Relaxed crystal structures

Rh2Te (Pnma), relaxed in PBE:
{"group": "Pnma", "cell": {"a": 6.733, "b": 3.881, "c": 7.892}, "sites": [["Rh", "4c", 0.035, 0.25, 0.1555], ["Rh", "4c", 0.1319, 0.25, 0.575], ["Te", "4c", 0.747, 0.25, 0.6225]]}

Rh2Te (Fm-3m), relaxed in PBE:
{"group": "Fm-3m", "cell": {"a": 6.056}, "sites": [["Rh", "8c", 0.25, 0.25, 0.25], ["Te", "4a", 0, 0, 0]]}

Rh2Te (I4/mmm), relaxed in PBE:
{"group": "I4/mmm", "cell": {"a": 4.189, "c": 6.332}, "sites": [["Rh", "4d", 0, 0.5, 0.25], ["Te", "2a", 0, 0, 0]]}

Rh3Te (P63/mmc), relaxed in PBE:
{"group": "P6_3/mmc", "cell": {"a": 5.704, "c": 4.491}, "sites": [["Rh", "6h", 0.8371, 0.6742, 0.25], ["Te", "2c", "1/3", "2/3", 0.25]]}

Rh2Te3 (Pbcn), relaxed in PBE:
{"group": "Pbcn", "cell": {"a": 9.617, "b": 6.867, "c": 6.884}, "sites": [["Rh", "8d", 0.1076, 0.2527, 0.0342], ["Te", "8d", 0.1529, 0.3915, 0.3983], ["Te", "4c", 0, 0.9568, 0.25]]}

Rh6Te (P4/mmm), relaxed in PBE:
{"group": "P4/mmm", "cell": {"a": 3.86, "c": 7.585}, "sites": [["Te", "1a", 0, 0, 0], ["Rh", "4i", 0, 0.5, 0.2516], ["Rh", "1b", 0, 0, 0.5], ["Rh", "1d", 0.5, 0.5, 0.5]]}
